Relaxed structures from a DFT study of P on N's site at the threading edge (a-type) dislocation in GaN (P63mc)

They can include metastable forms and reference structures, such as a clean host or a free molecule. Learned potentials proposed many of the starting structures, and made any amorphous part.

The defect in the dipole's cell (Ga340N339P, charge -2), relaxed in r2SCAN:
680
Lattice="27.1054 0 -0.0001 1.511 27.6512 -0.0001 0 0 10.3674" pbc="T T T"
Ga 12.809 1.783 0
Ga 17.881 4.291 -0.001
Ga 4.121 4.732 -0.001
Ga 7.864 4.754 0.001
Ga 19.523 7.008 0.002
Ga 22.721 7.029 0
Ga 16.334 7.073 0.001
Ga 10.042 7.406 -0.001
Ga 17.974 9.801 0.007
Ga 21.076 9.765 0.006
Ga 24.17 9.84 0.005
Ga 14.909 9.94 0.007
Ga 27.199 10.038 0.003
Ga 11.897 10.134 0.006
Ga 3.015 10.373 -0.001
Ga 8.97 10.419 0.001
Ga 19.521 12.531 0.009
Ga 22.589 12.547 0.006
Ga 16.493 12.681 0.009
Ga 25.598 12.753 0.002
Ga 13.503 12.899 0.007
Ga 1.45 13.053 0.002
Ga 10.529 13.127 0.007
Ga 4.456 13.265 0.004
Ga 7.517 13.287 0.005
Ga 21.056 15.222 0.001
Ga 18.04 15.389 0.009
Ga 24.04 15.445 0
Ga 15.081 15.668 0.01
Ga 26.993 15.761 0
Ga 12.082 15.867 0.01
Ga 2.904 15.972 0.004
Ga 9.05 16.017 0.009
Ga 5.974 16.056 0.006
Ga 16.738 18.426 0.011
Ga 13.698 18.61 0.013
Ga 1.291 18.683 0.003
Ga 4.388 18.797 0.005
Ga 7.511 18.818 0.007
Ga 10.624 18.75 0.009
Ga 15.522 21.308 0.007
Ga 2.678 21.494 -0.001
Ga 9.115 21.547 0.004
Ga 12.322 21.456 0.005
Ga 5.9 21.562 0.002
Ga 21.017 23.706 0.006
Ga 17.471 23.976 0.006
Ga 14.121 24.096 0.004
Ga 10.799 24.236 0.001
Ga 7.505 24.291 0
Ga 15.917 26.694 0.003
Ga 12.542 26.851 0.001
Ga 19.626 17.963 0.062
Ga 18.648 21.297 0.081
N 21.079 9.774 1.949
N 24.173 9.853 1.948
N 27.213 10.052 1.946
N 3.037 10.377 1.928
N 8.943 10.424 1.93
N 5.989 10.653 1.906
N 19.527 12.55 1.944
N 22.578 12.57 1.94
N 16.502 12.696 1.95
N 25.586 12.77 1.941
N 1.439 13.065 1.94
N 10.534 13.139 1.945
N 4.441 13.294 1.935
N 7.528 13.316 1.936
N 21.042 15.269 1.921
N 18.041 15.407 1.941
N 24.027 15.463 1.931
N 26.98 15.777 1.941
N 2.891 15.988 1.942
N 9.06 16.033 1.948
N 5.973 16.069 1.945
N 22.486 18.11 1.901
N 16.69 18.437 1.948
N 25.373 18.489 1.933
N 1.294 18.692 1.943
N 4.389 18.8 1.948
N 23.48 21.163 1.928
N 26.597 21.339 1.948
N 19.52 1.533 1.963
N 16.188 1.593 1.964
N 22.858 1.575 1.963
N 26.25 1.727 1.962
N 12.81 1.758 1.964
N 2.559 1.913 1.965
N 9.417 1.934 1.966
N 5.992 2.093 1.972
N 17.881 4.281 1.961
N 21.164 4.265 1.96
N 24.471 4.336 1.96
N 14.585 4.378 1.962
N 0.728 4.497 1.962
N 11.24 4.545 1.964
N 4.164 4.712 1.97
N 7.819 4.735 1.972
N 19.524 7.009 1.957
N 22.734 7.029 1.956
N 16.323 7.076 1.958
N 25.955 7.144 1.956
N 13.12 7.218 1.959
N 2.092 7.363 1.954
N 9.893 7.423 1.956
N 5.212 7.8 1.955
N 6.781 7.813 1.956
N 17.978 9.812 1.952
N 14.906 9.954 1.953
N 11.879 10.151 1.951
N 13.511 12.918 1.952
N 15.084 15.684 1.954
N 12.088 15.882 1.952
N 19.56 18.047 1.969
N 13.68 18.623 1.955
N 7.513 18.821 1.951
N 10.622 18.759 1.953
N 18.533 21.184 2.005
N 15.466 21.306 1.958
N 2.69 21.483 1.952
N 9.111 21.54 1.957
N 12.303 21.452 1.958
N 5.903 21.552 1.955
N 21.024 23.635 1.978
N 17.485 23.908 1.971
N 24.567 23.897 1.962
N 14.12 24.072 1.965
N 27.965 24.082 1.957
N 4.202 24.225 1.959
N 10.8 24.216 1.962
N 7.506 24.272 1.961
N 19.343 26.464 1.969
N 22.716 26.459 1.968
N 26.144 26.636 1.962
N 15.924 26.653 1.967
N 2.445 26.815 1.961
N 12.544 26.824 1.964
N 5.83 26.971 1.964
N 9.175 26.974 1.966
Ga 19.892 19.923 2.426
Ga 22.136 19.944 2.47
Ga 17.847 0.675 2.59
Ga 21.192 0.67 2.59
Ga 14.463 0.839 2.594
Ga 24.586 0.823 2.59
Ga 0.889 1.002 2.591
Ga 11.078 1.013 2.594
Ga 4.307 1.175 2.589
Ga 7.676 1.179 2.59
Ga 16.215 3.439 2.592
Ga 19.52 3.378 2.592
Ga 22.83 3.419 2.591
Ga 12.877 3.595 2.593
Ga 26.185 3.563 2.591
Ga 2.482 3.752 2.595
Ga 9.496 3.775 2.596
Ga 5.994 3.971 2.597
Ga 17.908 6.12 2.595
Ga 21.135 6.102 2.594
Ga 14.684 6.217 2.594
Ga 24.375 6.172 2.593
Ga 0.53 6.328 2.592
Ga 11.447 6.381 2.593
Ga 3.818 6.529 2.593
Ga 8.176 6.554 2.596
Ga 19.52 8.842 2.599
Ga 16.401 8.912 2.6
Ga 22.652 8.862 2.598
Ga 25.76 8.974 2.598
Ga 13.322 9.057 2.601
Ga 1.702 9.183 2.599
Ga 10.292 9.249 2.601
Ga 4.612 9.552 2.594
Ga 7.38 9.571 2.594
Ga 17.979 11.641 2.602
Ga 21.06 11.6 2.599
Ga 24.138 11.681 2.597
Ga 14.942 11.794 2.602
Ga 27.157 11.891 2.595
Ga 11.947 11.999 2.599
Ga 3.011 12.195 2.596
Ga 8.975 12.242 2.598
Ga 5.991 12.406 2.597
Ga 19.512 14.367 2.598
Ga 22.583 14.385 2.594
Ga 16.492 14.526 2.603
Ga 25.589 14.601 2.592
Ga 13.524 14.766 2.6
Ga 1.444 14.896 2.594
Ga 10.531 14.97 2.6
Ga 4.451 15.097 2.598
Ga 7.51 15.12 2.6
Ga 21.049 17.063 2.585
Ga 18.028 17.221 2.613
Ga 24.022 17.285 2.582
Ga 15.125 17.534 2.601
Ga 26.946 17.616 2.59
Ga 12.113 17.721 2.601
Ga 2.868 17.812 2.595
Ga 5.956 17.891 2.597
Ga 9.053 17.858 2.599
Ga 16.944 20.261 2.616
Ga 25.098 20.309 2.585
Ga 1.13 20.519 2.588
Ga 13.841 20.459 2.598
Ga 4.314 20.631 2.591
Ga 10.685 20.592 2.596
Ga 7.505 20.653 2.594
Ga 22.91 22.931 2.58
Ga 19.14 22.951 2.612
Ga 15.746 23.131 2.591
Ga 26.325 23.159 2.581
Ga 2.568 23.315 2.586
Ga 12.423 23.288 2.592
Ga 5.866 23.389 2.59
Ga 9.14 23.378 2.592
Ga 21.029 25.545 2.588
Ga 17.585 25.739 2.596
Ga 24.474 25.73 2.588
Ga 14.194 25.908 2.593
Ga 27.888 25.914 2.588
Ga 4.169 26.067 2.589
Ga 7.504 26.118 2.59
Ga 10.83 26.061 2.591
N 17.912 6.128 4.548
N 21.128 6.113 4.547
N 14.709 6.221 4.547
N 24.349 6.181 4.545
N 0.448 6.325 4.542
N 11.533 6.372 4.544
N 3.562 6.495 4.523
N 8.439 6.518 4.524
N 19.517 8.841 4.543
N 16.403 8.906 4.544
N 22.645 8.86 4.541
N 13.341 9.045 4.542
N 25.744 8.967 4.538
N 1.665 9.168 4.534
N 10.335 9.23 4.538
N 4.541 9.541 4.505
N 7.455 9.56 4.507
N 17.969 11.628 4.54
N 21.059 11.589 4.537
N 24.145 11.668 4.535
N 14.937 11.781 4.543
N 27.163 11.878 4.535
N 11.944 11.981 4.543
N 3.008 12.192 4.527
N 8.981 12.238 4.53
N 5.992 12.372 4.517
N 19.501 14.341 4.53
N 22.594 14.36 4.525
N 16.49 14.52 4.542
N 25.597 14.591 4.53
N 13.518 14.747 4.545
N 1.451 14.885 4.533
N 10.525 14.959 4.541
N 4.458 15.08 4.532
N 7.504 15.103 4.535
N 21.052 16.992 4.493
N 18.063 17.227 4.534
N 24 17.281 4.51
N 15.144 17.516 4.548
N 26.931 17.604 4.533
N 12.118 17.707 4.547
N 2.864 17.801 4.538
N 9.051 17.846 4.544
N 5.954 17.882 4.541
N 20.237 19.849 4.511
N 21.814 19.86 4.512
N 24.952 20.295 4.536
N 28.191 20.514 4.544
N 4.301 20.63 4.546
N 7.504 20.652 4.548
N 26.306 23.167 4.549
N 2.561 23.327 4.55
N 17.843 0.701 4.558
N 21.196 0.698 4.557
N 14.465 0.861 4.556
N 24.585 0.852 4.553
N 0.886 1.031 4.555
N 11.081 1.035 4.557
N 4.311 1.208 4.56
N 7.673 1.209 4.561
N 19.519 3.398 4.553
N 22.828 3.442 4.552
N 16.216 3.459 4.553
N 12.887 3.611 4.553
N 26.176 3.586 4.551
N 2.467 3.769 4.559
N 9.513 3.787 4.56
N 5.995 4.033 4.572
N 17.106 20.239 4.559
N 13.894 20.45 4.557
N 10.699 20.588 4.552
N 19.197 22.96 4.569
N 22.864 22.956 4.553
N 15.77 23.13 4.56
N 12.431 23.294 4.556
N 5.864 23.399 4.551
N 9.141 23.386 4.553
N 21.03 25.579 4.565
N 17.593 25.752 4.562
N 24.47 25.754 4.555
N 14.199 25.924 4.557
N 27.886 25.939 4.552
N 4.171 26.091 4.554
N 7.504 26.135 4.554
N 10.828 26.08 4.557
Ga 4.886 7.714 5.089
Ga 7.112 7.732 5.091
Ga 19.648 18.079 5.138
Ga 18.834 21.125 5.14
Ga 16.186 1.614 5.183
Ga 19.52 1.551 5.182
Ga 22.859 1.599 5.181
Ga 12.813 1.776 5.183
Ga 26.247 1.752 5.181
Ga 2.554 1.936 5.181
Ga 9.422 1.952 5.183
Ga 5.993 2.126 5.179
Ga 17.881 4.29 5.183
Ga 21.162 4.276 5.182
Ga 24.465 4.349 5.18
Ga 14.591 4.386 5.181
Ga 0.709 4.505 5.177
Ga 11.26 4.549 5.178
Ga 4.12 4.732 5.183
Ga 7.865 4.753 5.184
Ga 19.523 7.009 5.185
Ga 22.721 7.03 5.184
Ga 16.334 7.073 5.185
Ga 25.912 7.141 5.181
Ga 13.166 7.211 5.183
Ga 1.947 7.349 5.181
Ga 10.042 7.405 5.183
Ga 17.975 9.803 5.191
Ga 21.076 9.767 5.189
Ga 24.168 9.844 5.189
Ga 14.911 9.942 5.191
Ga 27.197 10.041 5.187
Ga 11.897 10.134 5.19
Ga 3.014 10.373 5.183
Ga 8.97 10.418 5.185
Ga 5.991 10.575 5.173
Ga 19.521 12.537 5.192
Ga 22.584 12.557 5.189
Ga 16.496 12.688 5.193
Ga 25.593 12.76 5.186
Ga 13.503 12.899 5.192
Ga 1.447 13.055 5.186
Ga 10.529 13.127 5.19
Ga 4.455 13.265 5.187
Ga 7.517 13.288 5.189
Ga 21.043 15.244 5.192
Ga 18.052 15.411 5.199
Ga 24.024 15.461 5.182
Ga 15.08 15.667 5.194
Ga 26.986 15.765 5.184
Ga 12.083 15.866 5.194
Ga 2.9 15.973 5.188
Ga 9.05 16.017 5.193
Ga 5.972 16.056 5.19
Ga 22.42 18.105 5.167
Ga 16.729 18.416 5.21
Ga 25.335 18.475 5.183
Ga 13.699 18.609 5.196
Ga 1.277 18.683 5.186
Ga 4.382 18.797 5.188
Ga 7.509 18.818 5.191
Ga 10.624 18.75 5.194
Ga 23.222 21.136 5.159
Ga 15.564 21.294 5.195
Ga 26.512 21.335 5.176
Ga 2.662 21.491 5.182
Ga 9.116 21.546 5.188
Ga 12.333 21.453 5.189
Ga 5.895 21.561 5.185
Ga 21.031 23.7 5.194
Ga 17.511 23.909 5.193
Ga 24.549 23.913 5.183
Ga 14.134 24.085 5.186
Ga 27.953 24.102 5.18
Ga 4.199 24.246 5.182
Ga 10.803 24.234 5.185
Ga 7.505 24.29 5.184
Ga 19.342 26.494 5.183
Ga 22.719 26.492 5.181
Ga 15.93 26.672 5.186
Ga 26.141 26.664 5.182
Ga 2.443 26.844 5.182
Ga 12.547 26.846 5.184
Ga 5.833 26.998 5.181
Ga 9.172 26.998 5.182
N 19.583 18.083 7.047
N 19.52 1.533 7.146
N 16.188 1.593 7.149
N 22.858 1.575 7.147
N 26.251 1.728 7.145
N 12.81 1.757 7.147
N 2.559 1.913 7.148
N 9.418 1.933 7.15
N 17.881 4.281 7.144
N 21.164 4.265 7.143
N 24.471 4.336 7.144
N 14.585 4.378 7.146
N 0.728 4.497 7.146
N 11.241 4.545 7.148
N 19.524 7.009 7.14
N 22.734 7.029 7.139
N 16.323 7.077 7.142
N 25.955 7.144 7.139
N 13.121 7.219 7.143
N 2.092 7.363 7.137
N 9.893 7.423 7.14
N 5.213 7.8 7.139
N 6.781 7.813 7.14
N 17.978 9.814 7.136
N 21.079 9.775 7.133
N 24.173 9.854 7.131
N 14.907 9.957 7.137
N 27.213 10.052 7.129
N 11.879 10.152 7.135
N 3.037 10.377 7.111
N 8.944 10.424 7.113
N 5.989 10.653 7.089
N 19.528 12.553 7.127
N 22.578 12.572 7.123
N 16.505 12.702 7.133
N 25.587 12.768 7.124
N 13.512 12.92 7.136
N 1.44 13.065 7.124
N 10.535 13.139 7.129
N 4.441 13.294 7.118
N 7.529 13.316 7.12
N 21.042 15.279 7.11
N 18.05 15.423 7.13
N 24.031 15.46 7.113
N 15.087 15.688 7.138
N 26.981 15.777 7.125
N 12.09 15.882 7.135
N 2.892 15.988 7.126
N 9.061 16.033 7.131
N 5.974 16.069 7.129
N 22.499 18.101 7.08
N 16.701 18.446 7.148
N 25.377 18.49 7.118
N 13.687 18.622 7.138
N 1.296 18.692 7.126
N 4.391 18.8 7.131
N 7.514 18.821 7.135
N 10.625 18.758 7.137
N 18.574 21.177 7.062
N 23.502 21.176 7.087
N 15.484 21.305 7.145
N 26.605 21.343 7.122
N 2.693 21.484 7.133
N 9.114 21.539 7.14
N 12.31 21.451 7.141
N 5.905 21.552 7.138
N 24.57 23.899 7.147
N 14.121 24.071 7.146
N 27.966 24.083 7.14
N 4.203 24.225 7.142
N 10.801 24.216 7.145
N 7.506 24.272 7.144
N 26.145 26.637 7.146
N 15.925 26.651 7.148
N 2.445 26.816 7.144
N 12.545 26.823 7.147
N 5.831 26.971 7.148
N 9.176 26.973 7.149
N 5.993 2.093 7.156
N 4.164 4.712 7.154
N 7.819 4.735 7.156
N 21.03 23.632 7.172
N 17.486 23.901 7.152
N 19.345 26.463 7.154
N 22.716 26.459 7.152
Ga 19.912 19.936 7.539
Ga 22.177 19.939 7.603
Ga 17.848 0.675 7.774
Ga 21.192 0.669 7.773
Ga 14.463 0.839 7.775
Ga 24.586 0.823 7.774
Ga 0.889 1.002 7.775
Ga 11.078 1.013 7.777
Ga 4.307 1.176 7.773
Ga 7.676 1.179 7.773
Ga 16.215 3.439 7.776
Ga 19.52 3.378 7.776
Ga 22.83 3.419 7.775
Ga 12.877 3.595 7.776
Ga 26.185 3.563 7.775
Ga 2.482 3.752 7.779
Ga 9.496 3.775 7.779
Ga 5.994 3.971 7.78
Ga 17.908 6.12 7.779
Ga 21.135 6.103 7.778
Ga 14.685 6.217 7.778
Ga 24.375 6.172 7.776
Ga 0.53 6.329 7.775
Ga 11.448 6.381 7.777
Ga 3.818 6.529 7.777
Ga 8.176 6.554 7.779
Ga 19.52 8.843 7.782
Ga 16.401 8.914 7.784
Ga 22.652 8.862 7.781
Ga 25.76 8.975 7.781
Ga 13.323 9.058 7.784
Ga 1.703 9.183 7.782
Ga 10.293 9.249 7.785
Ga 4.612 9.552 7.777
Ga 7.38 9.571 7.777
Ga 17.98 11.643 7.785
Ga 21.061 11.601 7.782
Ga 24.137 11.682 7.78
Ga 14.945 11.797 7.785
Ga 27.157 11.89 7.778
Ga 11.948 12 7.783
Ga 3.012 12.195 7.779
Ga 8.976 12.242 7.782
Ga 5.991 12.406 7.781
Ga 19.515 14.369 7.782
Ga 22.583 14.388 7.775
Ga 16.499 14.536 7.784
Ga 25.592 14.598 7.774
Ga 13.527 14.769 7.784
Ga 1.445 14.895 7.778
Ga 10.533 14.971 7.783
Ga 4.452 15.097 7.782
Ga 7.511 15.12 7.784
Ga 21.039 17.083 7.754
Ga 18.071 17.252 7.775
Ga 24.03 17.278 7.764
Ga 15.135 17.538 7.79
Ga 26.951 17.615 7.774
Ga 12.118 17.721 7.784
Ga 2.871 17.812 7.779
Ga 5.958 17.891 7.781
Ga 9.056 17.858 7.783
Ga 16.992 20.283 7.776
Ga 25.114 20.314 7.76
Ga 1.136 20.52 7.768
Ga 13.853 20.459 7.776
Ga 4.317 20.631 7.774
Ga 10.689 20.592 7.778
Ga 7.507 20.653 7.777
Ga 19.13 22.93 7.775
Ga 22.918 22.929 7.772
Ga 15.745 23.134 7.773
Ga 26.329 23.16 7.765
Ga 2.569 23.316 7.77
Ga 12.424 23.287 7.774
Ga 5.867 23.389 7.773
Ga 9.141 23.378 7.775
Ga 21.03 25.542 7.773
Ga 17.585 25.737 7.773
Ga 24.475 25.732 7.77
Ga 14.195 25.908 7.775
Ga 27.889 25.915 7.771
Ga 4.169 26.067 7.772
Ga 7.504 26.118 7.773
Ga 10.83 26.06 7.774
N 17.844 0.707 9.741
N 21.196 0.7 9.74
N 14.458 0.877 9.738
N 24.586 0.854 9.737
N 0.887 1.032 9.738
N 11.078 1.039 9.741
N 4.311 1.208 9.743
N 7.673 1.21 9.744
N 19.519 3.399 9.736
N 22.828 3.443 9.735
N 16.216 3.462 9.737
N 12.884 3.617 9.737
N 26.176 3.586 9.735
N 2.467 3.769 9.742
N 9.512 3.788 9.744
N 17.912 6.129 9.732
N 21.129 6.113 9.731
N 14.709 6.222 9.731
N 24.35 6.181 9.729
N 0.449 6.324 9.725
N 11.532 6.373 9.727
N 3.563 6.494 9.706
N 8.439 6.519 9.708
N 19.517 8.84 9.727
N 16.403 8.906 9.727
N 22.646 8.859 9.725
N 13.34 9.044 9.726
N 25.746 8.964 9.721
N 1.666 9.166 9.717
N 10.334 9.23 9.721
N 4.542 9.541 9.689
N 7.455 9.56 9.69
N 17.968 11.625 9.724
N 21.06 11.587 9.721
N 24.15 11.662 9.718
N 14.934 11.777 9.726
N 27.167 11.874 9.719
N 11.944 11.982 9.726
N 3.01 12.19 9.71
N 8.982 12.237 9.714
N 5.994 12.372 9.701
N 19.502 14.335 9.714
N 22.609 14.347 9.706
N 16.48 14.508 9.722
N 25.611 14.58 9.712
N 13.517 14.748 9.729
N 1.457 14.882 9.716
N 10.525 14.959 9.724
N 4.461 15.079 9.716
N 7.505 15.102 9.718
N 21.071 16.976 9.677
N 18.057 17.203 9.708
N 24.041 17.257 9.692
N 15.147 17.521 9.734
N 26.951 17.599 9.716
N 12.118 17.707 9.731
N 2.874 17.799 9.721
N 9.052 17.846 9.727
N 5.957 17.881 9.724
N 22.101 19.857 9.681
N 17.076 20.278 9.742
N 25.047 20.301 9.716
N 13.876 20.451 9.736
N 28.222 20.515 9.725
N 4.311 20.63 9.729
N 10.694 20.588 9.734
N 7.505 20.652 9.731
N 22.885 22.946 9.744
N 15.75 23.148 9.745
N 19.122 23.053 9.746
N 26.318 23.172 9.734
N 2.566 23.33 9.733
N 12.424 23.297 9.739
N 5.865 23.4 9.734
N 9.14 23.386 9.736
N 21.031 25.584 9.749
N 17.573 25.798 9.738
N 24.473 25.76 9.738
N 14.192 25.934 9.74
N 27.888 25.943 9.736
N 4.172 26.093 9.737
N 7.503 26.136 9.738
N 10.826 26.082 9.74
N 5.994 4.034 9.756
P 20.368 19.985 9.796
Ga 4.886 7.713 10.273
Ga 7.112 7.732 10.275
Ga 16.185 1.618 10.366
Ga 19.521 1.553 10.365
Ga 22.86 1.6 10.365
Ga 26.248 1.753 10.365
Ga 2.555 1.937 10.365
Ga 9.42 1.954 10.366
Ga 5.993 2.127 10.363
Ga 21.162 4.276 10.366
Ga 24.465 4.349 10.364
Ga 14.59 4.387 10.365
Ga 0.71 4.505 10.361
Ga 11.258 4.551 10.362
Ga 25.912 7.139 10.365
Ga 13.165 7.211 10.366
Ga 1.947 7.348 10.365
Ga 5.992 10.575 10.356
Ga 22.469 18.064 10.361
Ga 25.362 18.473 10.363
Ga 23.369 21.145 10.356
Ga 26.561 21.342 10.363
Ga 24.558 23.923 10.365
Ga 27.959 24.108 10.364
Ga 4.202 24.249 10.366
Ga 19.339 26.502 10.365
Ga 22.72 26.494 10.364
Ga 26.143 26.668 10.366
Ga 2.445 26.846 10.365
Ga 5.834 26.999 10.365
Ga 9.171 27 10.366
